Relaxed structures from a DFT study of an adlayer of CO on Ru(0001)

They can include metastable forms and reference structures, such as a clean host or a free molecule. Learned potentials proposed many of the starting structures, and made any amorphous part.

A slab (CORu64), relaxed in rev-vdW-DF2 with the first 32 atoms held:
66
Lattice="10.8425 0 0 -5.4212 9.3898 0 0 0 22.5" pbc="T T F"
Ru 0 1.565 6
Ru 2.711 1.565 6
Ru 5.421 1.565 6
Ru 8.132 1.565 6
Ru -1.355 3.912 6
Ru 1.355 3.912 6
Ru 4.066 3.912 6
Ru 6.777 3.912 6
Ru -2.711 6.26 6
Ru 0 6.26 6
Ru 2.711 6.26 6
Ru 5.421 6.26 6
Ru -4.066 8.607 6
Ru -1.355 8.607 6
Ru 1.355 8.607 6
Ru 4.066 8.607 6
Ru 1.355 0.783 8.138
Ru 4.066 0.783 8.138
Ru 6.777 0.783 8.138
Ru 9.487 0.783 8.138
Ru 0 3.13 8.138
Ru 2.711 3.13 8.138
Ru 5.421 3.13 8.138
Ru 8.132 3.13 8.138
Ru -1.355 5.477 8.138
Ru 1.355 5.477 8.138
Ru 4.066 5.477 8.138
Ru 6.777 5.477 8.138
Ru -2.711 7.825 8.138
Ru 0 7.825 8.138
Ru 2.711 7.825 8.138
Ru 5.421 7.825 8.138
Ru 0.009 1.562 10.278
Ru 2.717 1.554 10.263
Ru 5.427 1.561 10.277
Ru 8.139 1.561 10.271
Ru -1.347 3.91 10.277
Ru 1.364 3.909 10.268
Ru 4.07 3.91 10.268
Ru 6.783 3.909 10.277
Ru -2.704 6.25 10.253
Ru 0.001 6.259 10.265
Ru 2.718 6.254 10.268
Ru 5.434 6.259 10.263
Ru -4.065 8.607 10.252
Ru -1.344 8.606 10.253
Ru 1.361 8.602 10.277
Ru 4.072 8.601 10.278
Ru 1.346 0.796 12.33
Ru 4.083 0.797 12.331
Ru 6.779 0.78 12.335
Ru 9.491 0.78 12.333
Ru 0.007 3.132 12.331
Ru 2.713 3.124 12.332
Ru 5.42 3.131 12.328
Ru 8.135 3.129 12.335
Ru -1.346 5.458 12.329
Ru 1.355 5.477 12.331
Ru 4.072 5.478 12.332
Ru 6.773 5.455 12.331
Ru 0.021 7.826 12.329
Ru 2.712 7.818 12.331
Ru 5.405 7.826 12.33
Ru -2.709 7.824 12.455
C -2.729 7.831 14.343
O -2.744 7.836 15.501

A slab (CORu64), relaxed in rev-vdW-DF2 with the first 32 atoms held:
66
Lattice="10.8425 0 0 -5.4212 9.3898 0 0 0 22.5" pbc="T T F"
Ru 0 1.565 6
Ru 2.711 1.565 6
Ru 5.421 1.565 6
Ru 8.132 1.565 6
Ru -1.355 3.912 6
Ru 1.355 3.912 6
Ru 4.066 3.912 6
Ru 6.777 3.912 6
Ru -2.711 6.26 6
Ru 0 6.26 6
Ru 2.711 6.26 6
Ru 5.421 6.26 6
Ru -4.066 8.607 6
Ru -1.355 8.607 6
Ru 1.355 8.607 6
Ru 4.066 8.607 6
Ru 1.355 0.783 8.138
Ru 4.066 0.783 8.138
Ru 6.777 0.783 8.138
Ru 9.487 0.783 8.138
Ru 0 3.13 8.138
Ru 2.711 3.13 8.138
Ru 5.421 3.13 8.138
Ru 8.132 3.13 8.138
Ru -1.355 5.477 8.138
Ru 1.355 5.477 8.138
Ru 4.066 5.477 8.138
Ru 6.777 5.477 8.138
Ru -2.711 7.825 8.138
Ru 0 7.825 8.138
Ru 2.711 7.825 8.138
Ru 5.421 7.825 8.138
Ru 0.007 1.56 10.266
Ru 2.717 1.56 10.266
Ru 5.428 1.561 10.266
Ru 8.138 1.556 10.271
Ru -1.355 3.909 10.266
Ru 1.362 3.909 10.265
Ru 4.073 3.909 10.266
Ru 6.788 3.911 10.269
Ru -2.704 6.256 10.274
Ru 0.003 6.261 10.266
Ru 2.719 6.257 10.266
Ru 5.432 6.258 10.267
Ru -4.059 8.599 10.267
Ru -1.348 8.598 10.269
Ru 1.366 8.607 10.271
Ru 4.069 8.606 10.273
Ru 1.36 0.776 12.327
Ru 4.067 0.777 12.327
Ru 6.775 0.783 12.33
Ru 9.497 0.785 12.331
Ru -0.001 3.136 12.326
Ru 2.711 3.13 12.327
Ru 5.427 3.132 12.327
Ru 8.133 3.097 12.329
Ru 1.349 5.475 12.326
Ru 4.074 5.477 12.327
Ru 0.029 7.84 12.329
Ru 2.713 7.815 12.331
Ru 5.4 7.837 12.329
Ru -1.317 5.455 12.395
Ru 6.739 5.455 12.396
Ru -2.71 7.869 12.396
C -2.684 6.245 13.773
O -2.727 6.268 14.967

A slab (C4O4Ru64), relaxed in rev-vdW-DF2 with the first 32 atoms held:
72
Lattice="10.8425 0 0 -5.4212 9.3898 0 0 0 22.5" pbc="T T F"
Ru 0 1.565 6
Ru 2.711 1.565 6
Ru 5.421 1.565 6
Ru 8.132 1.565 6
Ru -1.355 3.912 6
Ru 1.355 3.912 6
Ru 4.066 3.912 6
Ru 6.777 3.912 6
Ru -2.711 6.26 6
Ru 0 6.26 6
Ru 2.711 6.26 6
Ru 5.421 6.26 6
Ru -4.066 8.607 6
Ru -1.355 8.607 6
Ru 1.355 8.607 6
Ru 4.066 8.607 6
Ru 1.355 0.783 8.138
Ru 4.066 0.783 8.138
Ru 6.777 0.783 8.138
Ru 9.487 0.783 8.138
Ru 0 3.13 8.138
Ru 2.711 3.13 8.138
Ru 5.421 3.13 8.138
Ru 8.132 3.13 8.138
Ru -1.355 5.477 8.138
Ru 1.355 5.477 8.138
Ru 4.066 5.477 8.138
Ru 6.777 5.477 8.138
Ru -2.711 7.825 8.138
Ru 0 7.825 8.138
Ru 2.711 7.825 8.138
Ru 5.421 7.825 8.138
Ru 8.153 1.57 10.248
Ru 1.377 3.917 10.248
Ru 5.443 6.265 10.248
Ru -1.334 8.612 10.248
Ru 0.007 1.558 10.267
Ru 2.712 1.557 10.277
Ru 5.425 1.564 10.268
Ru -1.352 3.912 10.268
Ru 4.073 3.905 10.267
Ru 6.778 3.904 10.277
Ru -2.704 6.253 10.267
Ru 0.002 6.252 10.277
Ru 2.714 6.259 10.268
Ru -4.063 8.607 10.268
Ru 1.362 8.6 10.267
Ru 4.068 8.599 10.277
Ru 1.356 0.78 12.322
Ru 4.063 0.805 12.325
Ru 9.506 0.758 12.325
Ru 2.729 3.105 12.325
Ru 5.422 3.128 12.322
Ru 8.129 3.153 12.325
Ru -1.354 5.475 12.322
Ru 1.353 5.5 12.325
Ru 6.795 5.453 12.324
Ru 0.019 7.801 12.325
Ru 2.712 7.823 12.322
Ru 5.418 7.847 12.325
Ru 6.79 0.788 12.451
Ru 0.014 3.136 12.451
Ru 4.08 5.483 12.451
Ru -2.697 7.831 12.451
C 6.784 0.807 14.342
C 0.012 3.152 14.342
C 4.086 5.484 14.342
C -2.693 7.839 14.342
O 6.778 0.82 15.499
O 0.009 3.161 15.499
O 4.089 5.484 15.499
O -2.692 7.843 15.499

A slab (C4O4Ru64), relaxed in rev-vdW-DF2 with the first 32 atoms held:
72
Lattice="10.8425 0 0 -5.4212 9.3898 0 0 0 22.5" pbc="T T F"
Ru 0 1.565 6
Ru 2.711 1.565 6
Ru 5.421 1.565 6
Ru 8.132 1.565 6
Ru -1.355 3.912 6
Ru 1.355 3.912 6
Ru 4.066 3.912 6
Ru 6.777 3.912 6
Ru -2.711 6.26 6
Ru 0 6.26 6
Ru 2.711 6.26 6
Ru 5.421 6.26 6
Ru -4.066 8.607 6
Ru -1.355 8.607 6
Ru 1.355 8.607 6
Ru 4.066 8.607 6
Ru 1.355 0.783 8.138
Ru 4.066 0.783 8.138
Ru 6.777 0.783 8.138
Ru 9.487 0.783 8.138
Ru 0 3.13 8.138
Ru 2.711 3.13 8.138
Ru 5.421 3.13 8.138
Ru 8.132 3.13 8.138
Ru -1.355 5.477 8.138
Ru 1.355 5.477 8.138
Ru 4.066 5.477 8.138
Ru 6.777 5.477 8.138
Ru -2.711 7.825 8.138
Ru 0 7.825 8.138
Ru 2.711 7.825 8.138
Ru 5.421 7.825 8.138
Ru 8.153 1.57 10.248
Ru 1.376 3.917 10.248
Ru 5.442 6.265 10.248
Ru -1.334 8.612 10.248
Ru 0.006 1.557 10.267
Ru 2.712 1.556 10.277
Ru 5.424 1.564 10.268
Ru -1.353 3.911 10.268
Ru 4.072 3.905 10.267
Ru 6.778 3.904 10.277
Ru -2.704 6.252 10.267
Ru 0.001 6.251 10.277
Ru 2.713 6.259 10.268
Ru -4.063 8.606 10.268
Ru 1.362 8.6 10.267
Ru 4.067 8.599 10.277
Ru 1.355 0.78 12.322
Ru 4.061 0.804 12.325
Ru 9.504 0.757 12.324
Ru 2.727 3.104 12.324
Ru 5.421 3.127 12.322
Ru 8.127 3.151 12.325
Ru -1.356 5.474 12.322
Ru 1.35 5.499 12.325
Ru 6.793 5.452 12.324
Ru 0.017 7.799 12.324
Ru 2.71 7.822 12.322
Ru 5.416 7.846 12.325
Ru 6.788 0.786 12.45
Ru 0.012 3.134 12.45
Ru 4.077 5.481 12.45
Ru -2.699 7.829 12.45
C 6.761 0.775 14.341
C -0.018 3.126 14.341
C 4.048 5.474 14.341
C -2.729 7.822 14.341
O 6.74 0.764 15.498
O -0.042 3.117 15.498
O 4.024 5.467 15.498
O -2.752 7.814 15.498

A slab (C4O4Ru64), relaxed in rev-vdW-DF2 with the first 32 atoms held:
72
Lattice="10.8425 0 0 -5.4212 9.3898 0 0 0 22.5" pbc="T T F"
Ru 0 1.565 6
Ru 2.711 1.565 6
Ru 5.421 1.565 6
Ru 8.132 1.565 6
Ru -1.355 3.912 6
Ru 1.355 3.912 6
Ru 4.066 3.912 6
Ru 6.777 3.912 6
Ru -2.711 6.26 6
Ru 0 6.26 6
Ru 2.711 6.26 6
Ru 5.421 6.26 6
Ru -4.066 8.607 6
Ru -1.355 8.607 6
Ru 1.355 8.607 6
Ru 4.066 8.607 6
Ru 1.355 0.783 8.138
Ru 4.066 0.783 8.138
Ru 6.777 0.783 8.138
Ru 9.487 0.783 8.138
Ru 0 3.13 8.138
Ru 2.711 3.13 8.138
Ru 5.421 3.13 8.138
Ru 8.132 3.13 8.138
Ru -1.355 5.477 8.138
Ru 1.355 5.477 8.138
Ru 4.066 5.477 8.138
Ru 6.777 5.477 8.138
Ru -2.711 7.825 8.138
Ru 0 7.825 8.138
Ru 2.711 7.825 8.138
Ru 5.421 7.825 8.138
Ru 0.009 1.549 10.264
Ru 2.71 1.557 10.279
Ru 5.42 1.567 10.261
Ru 8.154 1.569 10.255
Ru -1.352 3.918 10.268
Ru 1.369 3.914 10.253
Ru 4.074 3.914 10.292
Ru 6.783 3.9 10.285
Ru -2.709 6.256 10.257
Ru -0.001 6.253 10.265
Ru 2.725 6.262 10.278
Ru 5.437 6.252 10.251
Ru -4.058 8.612 10.253
Ru -1.336 8.613 10.25
Ru 1.36 8.597 10.267
Ru 4.063 8.613 10.259
Ru 1.372 0.794 12.329
Ru 4.063 0.81 12.325
Ru 9.49 0.784 12.321
Ru 2.726 3.124 12.325
Ru 5.419 3.145 12.329
Ru 8.132 3.152 12.325
Ru -1.358 5.477 12.32
Ru 1.372 5.496 12.328
Ru 4.066 5.465 12.329
Ru 6.782 5.451 12.327
Ru 0.026 7.796 12.321
Ru 2.693 7.811 12.32
Ru -2.672 7.838 12.442
Ru 5.4 7.831 12.442
Ru 6.786 0.787 12.452
Ru 0.008 3.13 12.451
C 6.783 0.767 14.342
C -0.023 3.14 14.342
C -2.439 7.834 14.32
C 5.2 7.887 14.323
O 6.782 0.751 15.5
O -0.047 3.143 15.499
O -2.307 7.83 15.47
O 5.091 7.925 15.474

A slab (C4O4Ru64), relaxed in rev-vdW-DF2 with the first 32 atoms held:
72
Lattice="10.8425 0 0 -5.4212 9.3898 0 0 0 22.5" pbc="T T F"
Ru 0 1.565 6
Ru 2.711 1.565 6
Ru 5.421 1.565 6
Ru 8.132 1.565 6
Ru -1.355 3.912 6
Ru 1.355 3.912 6
Ru 4.066 3.912 6
Ru 6.777 3.912 6
Ru -2.711 6.26 6
Ru 0 6.26 6
Ru 2.711 6.26 6
Ru 5.421 6.26 6
Ru -4.066 8.607 6
Ru -1.355 8.607 6
Ru 1.355 8.607 6
Ru 4.066 8.607 6
Ru 1.355 0.783 8.138
Ru 4.066 0.783 8.138
Ru 6.777 0.783 8.138
Ru 9.487 0.783 8.138
Ru 0 3.13 8.138
Ru 2.711 3.13 8.138
Ru 5.421 3.13 8.138
Ru 8.132 3.13 8.138
Ru -1.355 5.477 8.138
Ru 1.355 5.477 8.138
Ru 4.066 5.477 8.138
Ru 6.777 5.477 8.138
Ru -2.711 7.825 8.138
Ru 0 7.825 8.138
Ru 2.711 7.825 8.138
Ru 5.421 7.825 8.138
Ru 0.008 1.554 10.267
Ru 2.718 1.561 10.256
Ru 5.429 1.554 10.267
Ru 8.139 1.561 10.255
Ru -1.356 3.913 10.264
Ru 1.368 3.911 10.267
Ru 4.065 3.913 10.264
Ru 6.789 3.911 10.267
Ru -2.703 6.249 10.267
Ru 2.718 6.249 10.267
Ru 0.007 6.256 10.255
Ru 5.428 6.256 10.255
Ru -4.067 8.608 10.265
Ru -1.343 8.606 10.267
Ru 1.355 8.608 10.265
Ru 4.079 8.606 10.267
Ru 1.356 0.781 12.326
Ru 4.071 0.778 12.325
Ru 6.778 0.78 12.325
Ru 9.492 0.779 12.325
Ru 2.712 3.129 12.325
Ru 8.134 3.13 12.325
Ru -1.354 5.476 12.325
Ru 1.361 5.474 12.324
Ru 4.067 5.475 12.325
Ru 6.782 5.473 12.324
Ru 0.001 7.824 12.325
Ru 5.422 7.824 12.325
Ru 0.001 3.129 12.443
Ru 5.423 3.129 12.443
Ru -2.71 7.823 12.443
Ru 2.711 7.824 12.443
C -0.014 3.143 14.336
C 5.433 3.124 14.336
C -2.727 7.805 14.336
C 2.684 7.821 14.336
O 5.442 3.12 15.494
O -0.023 3.152 15.494
O -2.737 7.791 15.494
O 2.666 7.818 15.494

A slab (C6O6Ru64), relaxed in rev-vdW-DF2 with the first 32 atoms held:
76
Lattice="10.8425 0 0 -5.4212 9.3898 0 0 0 22.5" pbc="T T F"
Ru 0 1.565 6
Ru 2.711 1.565 6
Ru 5.421 1.565 6
Ru 8.132 1.565 6
Ru -1.355 3.912 6
Ru 1.355 3.912 6
Ru 4.066 3.912 6
Ru 6.777 3.912 6
Ru -2.711 6.26 6
Ru 0 6.26 6
Ru 2.711 6.26 6
Ru 5.421 6.26 6
Ru -4.066 8.607 6
Ru -1.355 8.607 6
Ru 1.355 8.607 6
Ru 4.066 8.607 6
Ru 1.355 0.783 8.138
Ru 4.066 0.783 8.138
Ru 6.777 0.783 8.138
Ru 9.487 0.783 8.138
Ru 0 3.13 8.138
Ru 2.711 3.13 8.138
Ru 5.421 3.13 8.138
Ru 8.132 3.13 8.138
Ru -1.355 5.477 8.138
Ru 1.355 5.477 8.138
Ru 4.066 5.477 8.138
Ru 6.777 5.477 8.138
Ru -2.711 7.825 8.138
Ru 0 7.825 8.138
Ru 2.711 7.825 8.138
Ru 5.421 7.825 8.138
Ru 8.139 1.545 10.243
Ru 2.716 1.544 10.253
Ru 0.004 1.573 10.281
Ru 5.431 1.573 10.282
Ru -1.334 3.911 10.259
Ru 1.361 3.907 10.254
Ru 4.073 3.905 10.254
Ru 6.767 3.911 10.261
Ru -2.705 6.234 10.261
Ru 2.716 6.243 10.252
Ru -0.002 6.262 10.259
Ru 5.439 6.262 10.257
Ru -4.065 8.606 10.27
Ru -1.344 8.606 10.269
Ru 1.357 8.597 10.269
Ru 4.076 8.598 10.269
Ru 1.325 0.763 12.322
Ru 4.102 0.769 12.321
Ru 6.749 0.788 12.32
Ru 9.524 0.793 12.319
Ru -0.008 3.104 12.322
Ru 5.432 3.106 12.321
Ru -1.362 5.475 12.315
Ru 6.788 5.472 12.316
Ru -0.006 7.842 12.319
Ru 5.428 7.845 12.321
Ru 2.71 3.07 12.436
Ru 8.131 3.122 12.448
Ru 1.316 5.474 12.427
Ru 4.111 5.476 12.427
Ru -2.708 7.811 12.444
Ru 2.715 7.851 12.431
C 2.689 2.747 14.304
C 8.108 3.147 14.341
C 1.007 5.513 14.298
C 4.359 5.507 14.306
C -2.727 7.844 14.336
C 2.69 8.29 14.276
O 2.673 2.573 15.448
O 0.838 5.536 15.442
O 2.676 8.54 15.406
O 8.094 3.167 15.497
O 4.492 5.528 15.454
O -2.739 7.867 15.493

A slab (C6O6Ru64), relaxed in rev-vdW-DF2 with the first 32 atoms held:
76
Lattice="10.8425 0 0 -5.4212 9.3898 0 0 0 22.5" pbc="T T F"
Ru 0 1.565 6
Ru 2.711 1.565 6
Ru 5.421 1.565 6
Ru 8.132 1.565 6
Ru -1.355 3.912 6
Ru 1.355 3.912 6
Ru 4.066 3.912 6
Ru 6.777 3.912 6
Ru -2.711 6.26 6
Ru 0 6.26 6
Ru 2.711 6.26 6
Ru 5.421 6.26 6
Ru -4.066 8.607 6
Ru -1.355 8.607 6
Ru 1.355 8.607 6
Ru 4.066 8.607 6
Ru 1.355 0.783 8.138
Ru 4.066 0.783 8.138
Ru 6.777 0.783 8.138
Ru 9.487 0.783 8.138
Ru 0 3.13 8.138
Ru 2.711 3.13 8.138
Ru 5.421 3.13 8.138
Ru 8.132 3.13 8.138
Ru -1.355 5.477 8.138
Ru 1.355 5.477 8.138
Ru 4.066 5.477 8.138
Ru 6.777 5.477 8.138
Ru -2.711 7.825 8.138
Ru 0 7.825 8.138
Ru 2.711 7.825 8.138
Ru 5.421 7.825 8.138
Ru 8.155 1.571 10.25
Ru 2.711 1.55 10.266
Ru 0.014 1.551 10.265
Ru 5.412 1.573 10.251
Ru -1.35 3.923 10.269
Ru 1.361 3.914 10.254
Ru 4.075 3.92 10.269
Ru 6.783 3.896 10.288
Ru -2.711 6.254 10.263
Ru -0.007 6.258 10.255
Ru 2.729 6.26 10.253
Ru 5.436 6.255 10.263
Ru -4.06 8.611 10.258
Ru -1.334 8.615 10.264
Ru 1.362 8.59 10.255
Ru 4.058 8.614 10.266
Ru 1.358 0.783 12.328
Ru 4.078 0.78 12.317
Ru 9.483 0.775 12.315
Ru 8.121 3.149 12.322
Ru 5.441 3.151 12.32
Ru -1.37 5.476 12.32
Ru 4.087 5.475 12.321
Ru 6.78 5.454 12.325
Ru 0.007 7.83 12.312
Ru 2.708 7.835 12.312
Ru 6.779 0.786 12.447
Ru -0.022 3.112 12.436
Ru 2.74 3.111 12.433
Ru 1.361 5.513 12.438
Ru -2.678 7.835 12.438
Ru 5.396 7.833 12.438
C 6.765 0.768 14.339
C -0.281 2.976 14.309
C 2.987 2.964 14.307
C 1.349 5.802 14.311
C -2.471 7.854 14.32
C 5.157 7.871 14.317
O 6.758 0.751 15.496
O -0.424 2.898 15.455
O 3.123 2.882 15.453
O 1.344 5.961 15.457
O -2.352 7.866 15.471
O 5.02 7.892 15.466

A slab (C6O6Ru64), relaxed in rev-vdW-DF2 with the first 32 atoms held:
76
Lattice="10.8425 0 0 -5.4212 9.3898 0 0 0 22.5" pbc="T T F"
Ru 0 1.565 6
Ru 2.711 1.565 6
Ru 5.421 1.565 6
Ru 8.132 1.565 6
Ru -1.355 3.912 6
Ru 1.355 3.912 6
Ru 4.066 3.912 6
Ru 6.777 3.912 6
Ru -2.711 6.26 6
Ru 0 6.26 6
Ru 2.711 6.26 6
Ru 5.421 6.26 6
Ru -4.066 8.607 6
Ru -1.355 8.607 6
Ru 1.355 8.607 6
Ru 4.066 8.607 6
Ru 1.355 0.783 8.138
Ru 4.066 0.783 8.138
Ru 6.777 0.783 8.138
Ru 9.487 0.783 8.138
Ru 0 3.13 8.138
Ru 2.711 3.13 8.138
Ru 5.421 3.13 8.138
Ru 8.132 3.13 8.138
Ru -1.355 5.477 8.138
Ru 1.355 5.477 8.138
Ru 4.066 5.477 8.138
Ru 6.777 5.477 8.138
Ru -2.711 7.825 8.138
Ru 0 7.825 8.138
Ru 2.711 7.825 8.138
Ru 5.421 7.825 8.138
Ru 0.009 1.573 10.268
Ru 2.723 1.555 10.254
Ru 5.413 1.569 10.269
Ru 8.146 1.552 10.267
Ru -1.358 3.905 10.267
Ru 1.343 3.909 10.251
Ru 4.086 3.915 10.261
Ru 6.789 3.893 10.25
Ru 2.715 6.241 10.261
Ru -2.704 6.265 10.253
Ru 0.022 6.264 10.269
Ru 5.416 6.266 10.264
Ru -4.062 8.587 10.268
Ru -1.349 8.604 10.285
Ru 1.353 8.602 10.254
Ru 4.085 8.616 10.25
Ru 4.068 0.761 12.326
Ru 9.489 0.8 12.321
Ru -0.015 3.117 12.32
Ru 5.423 3.137 12.317
Ru 8.155 3.121 12.319
Ru 1.365 5.465 12.318
Ru 4.068 5.479 12.311
Ru -2.691 7.833 12.328
Ru -0.011 7.834 12.328
Ru 5.413 7.817 12.317
Ru 1.349 0.752 12.441
Ru 6.761 0.805 12.439
Ru 2.73 3.149 12.441
Ru -1.324 5.483 12.438
Ru 6.757 5.477 12.437
Ru 2.723 7.801 12.438
C 1.237 0.576 14.324
C 6.624 1.002 14.319
C 2.853 3.357 14.319
C -1.115 5.487 14.321
C 6.5 5.505 14.314
C 2.814 7.601 14.319
O 1.17 0.474 15.475
O 6.549 1.117 15.468
O 2.929 3.479 15.467
O -0.996 5.486 15.472
O 6.349 5.522 15.461
O 2.865 7.481 15.469

A slab (C6O6Ru64), relaxed in rev-vdW-DF2 with the first 32 atoms held:
76
Lattice="10.8425 0 0 -5.4212 9.3898 0 0 0 22.5" pbc="T T F"
Ru 0 1.565 6
Ru 2.711 1.565 6
Ru 5.421 1.565 6
Ru 8.132 1.565 6
Ru -1.355 3.912 6
Ru 1.355 3.912 6
Ru 4.066 3.912 6
Ru 6.777 3.912 6
Ru -2.711 6.26 6
Ru 0 6.26 6
Ru 2.711 6.26 6
Ru 5.421 6.26 6
Ru -4.066 8.607 6
Ru -1.355 8.607 6
Ru 1.355 8.607 6
Ru 4.066 8.607 6
Ru 1.355 0.783 8.138
Ru 4.066 0.783 8.138
Ru 6.777 0.783 8.138
Ru 9.487 0.783 8.138
Ru 0 3.13 8.138
Ru 2.711 3.13 8.138
Ru 5.421 3.13 8.138
Ru 8.132 3.13 8.138
Ru -1.355 5.477 8.138
Ru 1.355 5.477 8.138
Ru 4.066 5.477 8.138
Ru 6.777 5.477 8.138
Ru -2.711 7.825 8.138
Ru 0 7.825 8.138
Ru 2.711 7.825 8.138
Ru 5.421 7.825 8.138
Ru 5.414 1.575 10.25
Ru 8.156 1.57 10.25
Ru 1.369 3.905 10.242
Ru -0.007 6.256 10.249
Ru -4.052 8.615 10.25
Ru 0.013 1.551 10.267
Ru 2.714 1.561 10.307
Ru -1.355 3.925 10.265
Ru 4.068 3.909 10.285
Ru 6.79 3.901 10.284
Ru -2.709 6.247 10.261
Ru 5.436 6.249 10.258
Ru 2.729 6.265 10.251
Ru -1.336 8.608 10.254
Ru 1.362 8.59 10.254
Ru 4.063 8.612 10.266
Ru 9.488 0.774 12.315
Ru 8.125 3.149 12.322
Ru 5.444 3.161 12.322
Ru 6.78 5.447 12.325
Ru -1.362 5.47 12.318
Ru 4.081 5.458 12.319
Ru 0.013 7.83 12.31
Ru 2.707 7.836 12.31
Ru 1.347 0.771 12.392
Ru 4.091 0.774 12.387
Ru 6.781 0.784 12.44
Ru -0.025 3.12 12.425
Ru 2.721 3.156 12.394
Ru 1.38 5.499 12.438
Ru -2.679 7.799 12.421
Ru 5.403 7.833 12.434
C 2.787 1.595 13.79
C 6.761 0.784 14.333
C -0.277 2.991 14.303
C 1.481 5.668 14.322
C -2.463 7.645 14.301
C 5.171 7.877 14.314
O 2.711 1.565 14.981
O -0.422 2.915 15.447
O -2.339 7.553 15.446
O 6.75 0.778 15.49
O 1.541 5.768 15.472
O 5.038 7.905 15.463

A slab (C8O8Ru64), relaxed in rev-vdW-DF2 with the first 32 atoms held:
80
Lattice="10.8425 0 0 -5.4212 9.3898 0 0 0 22.5" pbc="T T F"
Ru 0 1.565 6
Ru 2.711 1.565 6
Ru 5.421 1.565 6
Ru 8.132 1.565 6
Ru -1.355 3.912 6
Ru 1.355 3.912 6
Ru 4.066 3.912 6
Ru 6.777 3.912 6
Ru -2.711 6.26 6
Ru 0 6.26 6
Ru 2.711 6.26 6
Ru 5.421 6.26 6
Ru -4.066 8.607 6
Ru -1.355 8.607 6
Ru 1.355 8.607 6
Ru 4.066 8.607 6
Ru 1.355 0.783 8.138
Ru 4.066 0.783 8.138
Ru 6.777 0.783 8.138
Ru 9.487 0.783 8.138
Ru 0 3.13 8.138
Ru 2.711 3.13 8.138
Ru 5.421 3.13 8.138
Ru 8.132 3.13 8.138
Ru -1.355 5.477 8.138
Ru 1.355 5.477 8.138
Ru 4.066 5.477 8.138
Ru 6.777 5.477 8.138
Ru -2.711 7.825 8.138
Ru 0 7.825 8.138
Ru 2.711 7.825 8.138
Ru 5.421 7.825 8.138
Ru -0.014 1.566 10.249
Ru 2.703 1.577 10.249
Ru -1.363 3.925 10.249
Ru 6.762 3.914 10.249
Ru 2.697 6.261 10.249
Ru 5.414 6.272 10.249
Ru -1.369 8.609 10.25
Ru 1.348 8.62 10.249
Ru 5.436 1.567 10.268
Ru 8.139 1.552 10.267
Ru 1.37 3.914 10.267
Ru 4.072 3.899 10.267
Ru 0.007 6.247 10.267
Ru -2.696 6.261 10.267
Ru -4.059 8.594 10.267
Ru 4.081 8.609 10.267
Ru 6.769 0.79 12.318
Ru 9.479 0.789 12.318
Ru 2.703 3.138 12.317
Ru 5.413 3.137 12.318
Ru -1.363 5.485 12.317
Ru 1.347 5.484 12.318
Ru -2.719 7.832 12.318
Ru 5.414 7.833 12.317
Ru 1.325 0.761 12.422
Ru 4.071 0.822 12.422
Ru 8.101 3.109 12.422
Ru 0.005 3.169 12.422
Ru 4.035 5.457 12.422
Ru 6.781 5.517 12.422
Ru -0.031 7.804 12.422
Ru 2.715 7.864 12.422
C 1.123 0.489 14.29
C 4.226 1.175 14.281
C 7.895 2.836 14.29
C 0.154 3.517 14.282
C 3.833 5.187 14.291
C 6.934 5.867 14.282
C -0.246 7.534 14.289
C 2.857 8.215 14.282
O 1.005 0.33 15.43
O 4.317 1.381 15.416
O 7.775 2.676 15.429
O 0.242 3.721 15.418
O 3.714 5.029 15.431
O 7.024 6.072 15.417
O -0.374 7.376 15.428
O 2.94 8.421 15.418

A slab (C8O8Ru64), relaxed in rev-vdW-DF2 with the first 32 atoms held:
80
Lattice="10.8425 0 0 -5.4212 9.3898 0 0 0 22.5" pbc="T T F"
Ru 0 1.565 6
Ru 2.711 1.565 6
Ru 5.421 1.565 6
Ru 8.132 1.565 6
Ru -1.355 3.912 6
Ru 1.355 3.912 6
Ru 4.066 3.912 6
Ru 6.777 3.912 6
Ru -2.711 6.26 6
Ru 0 6.26 6
Ru 2.711 6.26 6
Ru 5.421 6.26 6
Ru -4.066 8.607 6
Ru -1.355 8.607 6
Ru 1.355 8.607 6
Ru 4.066 8.607 6
Ru 1.355 0.783 8.138
Ru 4.066 0.783 8.138
Ru 6.777 0.783 8.138
Ru 9.487 0.783 8.138
Ru 0 3.13 8.138
Ru 2.711 3.13 8.138
Ru 5.421 3.13 8.138
Ru 8.132 3.13 8.138
Ru -1.355 5.477 8.138
Ru 1.355 5.477 8.138
Ru 4.066 5.477 8.138
Ru 6.777 5.477 8.138
Ru -2.711 7.825 8.138
Ru 0 7.825 8.138
Ru 2.711 7.825 8.138
Ru 5.421 7.825 8.138
Ru 2.714 1.54 10.245
Ru 1.352 3.915 10.24
Ru 6.782 3.895 10.246
Ru -2.708 6.268 10.246
Ru 0.014 6.26 10.25
Ru 1.349 8.609 10.245
Ru 4.087 8.62 10.243
Ru 0.009 1.569 10.301
Ru 5.419 1.567 10.259
Ru 8.148 1.562 10.261
Ru -1.358 3.893 10.252
Ru 4.087 3.917 10.252
Ru 2.716 6.242 10.253
Ru 5.422 6.257 10.254
Ru -4.064 8.6 10.287
Ru -1.345 8.605 10.291
Ru 5.412 3.13 12.305
Ru 8.117 3.14 12.302
Ru 1.355 5.476 12.305
Ru 4.057 5.477 12.304
Ru 4.071 0.82 12.374
Ru 6.785 0.82 12.416
Ru 9.446 0.781 12.366
Ru 2.731 3.137 12.421
Ru 0.003 3.159 12.364
Ru 6.753 5.447 12.42
Ru -1.338 5.454 12.405
Ru 0.013 7.814 12.375
Ru 2.719 7.806 12.41
Ru 5.392 7.786 12.361
Ru 1.336 0.806 12.48
Ru -2.714 7.823 12.47
C -0.063 1.658 13.808
C -4.107 8.54 13.841
C -1.279 8.583 13.811
C 6.811 1.158 14.289
C 2.86 3.2 14.316
C -1.156 5.314 14.295
C 6.495 5.265 14.296
C 2.77 7.653 14.303
O -0.247 1.701 14.984
O -4.275 8.444 15.013
O -1.18 8.716 14.99
O 6.837 1.359 15.426
O -1.057 5.24 15.442
O 6.344 5.157 15.435
O 2.934 3.236 15.467
O 2.799 7.566 15.454
